Relaxed structures: Fm-3m LiCl(100) on R-3m NiCl2(0001)

5 cells of LiCl(100) on 6 of NiCl2(0001), with [011] along [2-1-10]; the film is strained by −0.4% and −4.1% in the plane and +1.7% along its normal. The learned potential PET-MAD placed the film on the substrate, for up to three pairs of terminations. DFT then relaxed up to 6 Å on each side of the interface, with the rest of the substrate held and the rest of the film rigid, and the same atoms of each slab alone.

The interface (88 Cl, 40 Li and 24 Ni atoms), relaxed in r2SCAN+rVV10:
152
Lattice="3.4459 0 0 0 17.9056 0 0 0 56" pbc="T T F"
Cl 0 1.99 7.375
Cl 1.723 4.974 7.375
Cl 0 7.958 7.375
Cl 1.723 10.942 7.375
Cl 0 13.927 7.375
Cl 1.723 16.911 7.375
Ni 0 0 8.694
Ni 1.723 2.984 8.694
Ni 0 5.968 8.694
Ni 1.723 8.953 8.694
Ni 0 11.937 8.694
Ni 1.723 14.921 8.694
Cl 1.723 0.995 10.012
Cl 0 3.979 10.012
Cl 1.723 6.963 10.012
Cl 0 9.948 10.012
Cl 1.723 12.932 10.012
Cl 0 15.916 10.012
Cl 0 0 13.073
Cl 1.723 2.984 13.073
Cl 0 5.968 13.073
Cl 1.723 8.953 13.073
Cl 0 11.937 13.073
Cl 1.723 14.921 13.073
Ni 1.723 0.995 14.392
Ni 0 3.979 14.392
Ni 1.723 6.963 14.392
Ni 0 9.948 14.392
Ni 1.723 12.932 14.392
Ni 0 15.916 14.392
Cl 0 1.99 15.711
Cl 1.723 4.974 15.711
Cl 0 7.958 15.711
Cl 1.723 10.942 15.711
Cl 0 13.927 15.711
Cl 1.723 16.911 15.711
Cl 1.723 0.995 18.771
Cl 0 3.979 18.771
Cl 1.723 6.963 18.771
Cl 0 9.948 18.771
Cl 1.723 12.932 18.771
Cl 0 15.916 18.771
Ni 0 1.99 20.09
Ni 1.723 4.974 20.09
Ni 0 7.958 20.09
Ni 1.723 10.942 20.09
Ni 0 13.927 20.09
Ni 1.723 16.911 20.09
Cl 0 0 21.409
Cl 1.723 2.984 21.409
Cl 0 5.968 21.409
Cl 1.723 8.953 21.409
Cl 0 11.937 21.409
Cl 1.723 14.921 21.409
Cl 0 1.995 24.465
Cl 1.723 4.977 24.476
Cl 0 7.96 24.484
Cl 1.724 10.937 24.478
Cl 0 13.924 24.466
Cl 1.722 16.908 24.459
Ni 3.445 -0.002 25.777
Ni 1.723 2.982 25.791
Ni 0 5.966 25.799
Ni 1.723 8.953 25.808
Ni 0.001 11.94 25.794
Ni 1.723 14.925 25.786
Cl 1.721 0.987 27.095
Cl 0 3.97 27.119
Cl 1.722 6.96 27.121
Cl 0 9.954 27.13
Cl 1.724 12.942 27.105
Cl 0 15.919 27.106
Cl 1.748 1.374 30.534
Cl 1.745 4.953 30.462
Cl 1.746 8.531 30.469
Cl 1.748 12.099 30.513
Cl 1.753 15.686 30.469
Li 0.017 6.743 30.645
Li 0.023 3.167 30.661
Li 0.023 10.314 30.652
Li 0.034 13.896 30.668
Li 0.026 17.481 30.67
Li 1.744 4.955 33.034
Li 1.749 8.53 33.042
Li 1.746 15.689 33.044
Li 1.746 1.371 33.063
Cl 0.022 3.168 33.118
Cl 0.024 6.739 33.102
Cl 0.026 10.312 33.116
Li 1.748 12.103 33.056
Cl 0.024 13.901 33.115
Cl 0.025 17.474 33.118
Cl 1.747 1.366 35.684
Li 0.024 3.157 35.684
Cl 1.747 4.947 35.684
Li 0.024 6.738 35.684
Cl 1.747 8.528 35.684
Li 0.024 10.319 35.684
Cl 1.747 12.11 35.684
Li 0.024 13.9 35.684
Cl 1.747 15.691 35.684
Li 0.024 17.481 35.684
Li 1.747 1.366 38.269
Cl 0.024 3.157 38.269
Li 1.747 4.947 38.269
Cl 0.024 6.738 38.269
Li 1.747 8.528 38.269
Cl 0.024 10.319 38.269
Li 1.747 12.11 38.269
Cl 0.024 13.9 38.269
Li 1.747 15.691 38.269
Cl 0.024 17.481 38.269
Cl 1.747 1.366 40.853
Li 0.024 3.157 40.853
Cl 1.747 4.947 40.853
Li 0.024 6.738 40.853
Cl 1.747 8.528 40.853
Li 0.024 10.319 40.853
Cl 1.747 12.11 40.853
Li 0.024 13.9 40.853
Cl 1.747 15.691 40.853
Li 0.024 17.481 40.853
Li 1.747 1.366 43.438
Cl 0.024 3.157 43.438
Li 1.747 4.947 43.438
Cl 0.024 6.738 43.438
Li 1.747 8.528 43.438
Cl 0.024 10.319 43.438
Li 1.747 12.11 43.438
Cl 0.024 13.9 43.438
Li 1.747 15.691 43.438
Cl 0.024 17.481 43.438
Cl 1.748 1.364 45.994
Cl 1.748 4.945 45.994
Cl 1.748 8.526 45.994
Cl 1.748 12.107 45.994
Cl 1.748 15.688 45.994
Li 0.03 3.161 46.061
Li 0.03 6.742 46.061
Li 0.03 10.323 46.061
Li 0.03 13.904 46.061
Li 0.03 17.485 46.061
Li 1.749 1.368 48.446
Li 1.749 4.949 48.446
Li 1.749 8.53 48.446
Li 1.749 12.111 48.446
Li 1.749 15.692 48.446
Cl 0.027 3.154 48.629
Cl 0.027 6.735 48.629
Cl 0.027 10.316 48.629
Cl 0.027 13.897 48.629
Cl 0.027 17.478 48.629

The strained slab of Fm-3m LiCl(100) alone (40 Cl and 40 Li atoms), relaxed in r2SCAN+rVV10:
80
Lattice="3.4459 0 0 0 17.9056 0 0 0 32" pbc="T T F"
Cl 1.747 1.363 6.929
Cl 1.751 4.945 6.928
Cl 1.756 8.526 6.93
Cl 1.741 12.105 6.931
Cl 1.747 15.686 6.929
Li 0.024 3.159 7.123
Li 0.03 6.739 7.125
Li 0.038 10.322 7.124
Li 0.02 13.901 7.124
Li 0.021 17.481 7.124
Li 1.744 1.368 9.482
Li 1.751 4.95 9.484
Li 1.748 8.533 9.484
Li 1.744 12.112 9.485
Li 1.745 15.693 9.483
Cl 0.026 3.154 9.567
Cl 0.028 6.735 9.568
Cl 0.023 10.317 9.568
Cl 0.023 13.899 9.568
Cl 0.022 17.479 9.566
Cl 1.746 1.366 12.126
Li 0.024 3.156 12.126
Cl 1.746 4.947 12.126
Li 0.024 6.738 12.126
Cl 1.746 8.528 12.126
Li 0.024 10.319 12.126
Cl 1.746 12.109 12.126
Li 0.024 13.9 12.126
Cl 1.746 15.69 12.126
Li 0.024 17.481 12.126
Li 1.746 1.366 14.711
Cl 0.024 3.156 14.711
Li 1.746 4.947 14.711
Cl 0.024 6.738 14.711
Li 1.746 8.528 14.711
Cl 0.024 10.319 14.711
Li 1.746 12.109 14.711
Cl 0.024 13.9 14.711
Li 1.746 15.69 14.711
Cl 0.024 17.481 14.711
Cl 1.746 1.366 17.296
Li 0.024 3.156 17.296
Cl 1.746 4.947 17.296
Li 0.024 6.738 17.296
Cl 1.746 8.528 17.296
Li 0.024 10.319 17.296
Cl 1.746 12.109 17.296
Li 0.024 13.9 17.296
Cl 1.746 15.69 17.296
Li 0.024 17.481 17.296
Li 1.746 1.366 19.881
Cl 0.024 3.156 19.881
Li 1.746 4.947 19.881
Cl 0.024 6.738 19.881
Li 1.746 8.528 19.881
Cl 0.024 10.319 19.881
Li 1.746 12.109 19.881
Cl 0.024 13.9 19.881
Li 1.746 15.69 19.881
Cl 0.024 17.481 19.881
Cl 1.747 1.363 22.436
Cl 1.747 4.944 22.436
Cl 1.747 8.525 22.436
Cl 1.747 12.107 22.436
Cl 1.747 15.688 22.436
Li 0.029 3.16 22.503
Li 0.029 6.741 22.503
Li 0.029 10.322 22.503
Li 0.029 13.903 22.503
Li 0.029 17.485 22.503
Li 1.749 1.367 24.888
Li 1.749 4.949 24.888
Li 1.749 8.53 24.888
Li 1.749 12.111 24.888
Li 1.749 15.692 24.888
Cl 0.026 3.153 25.072
Cl 0.026 6.734 25.072
Cl 0.026 10.316 25.072
Cl 0.026 13.897 25.072
Cl 0.026 17.478 25.072
